Relaxed structures from a DFT study of gaseous SnFBr3; name: tribromofluorotin

They can include metastable forms and fragments. An ion may have rearranged or come apart. Learned potentials proposed many of the starting structures.

The neutral form of SnFBr3 (3 Br, 1 F and 1 Sn atoms, singlet), relaxed in ωB97X-D3(BJ):
5
pbc="F F F"
Sn 0.031 -0.022 -0.018
F 1.432 -1.012 -0.831
Br 0.812 2.249 0.208
Br -0.399 -1.039 2.127
Br -1.877 -0.176 -1.486

The cation of SnFBr3 (3 Br, 1 F and 1 Sn atoms, charge +1, doublet), relaxed in ωB97X-D3(BJ):
5
pbc="F F F"
Sn 0.156 -0.274 0.149
F 1.529 -1.106 -0.805
Br 0.319 2.182 -0.177
Br -0.36 -1.178 2.264
Br -1.644 0.376 -1.431

The anion of SnFBr3 (3 Br, 1 F and 1 Sn atoms, charge -1, doublet), relaxed in ωB97X-D3(BJ):
5
pbc="F F F"
Sn -0.12 0.214 0.009
F 0.903 -1.437 -0.127
Br -0.963 0.178 -2.466
Br 1.917 1.695 0.722
Br -1.737 -0.65 1.862
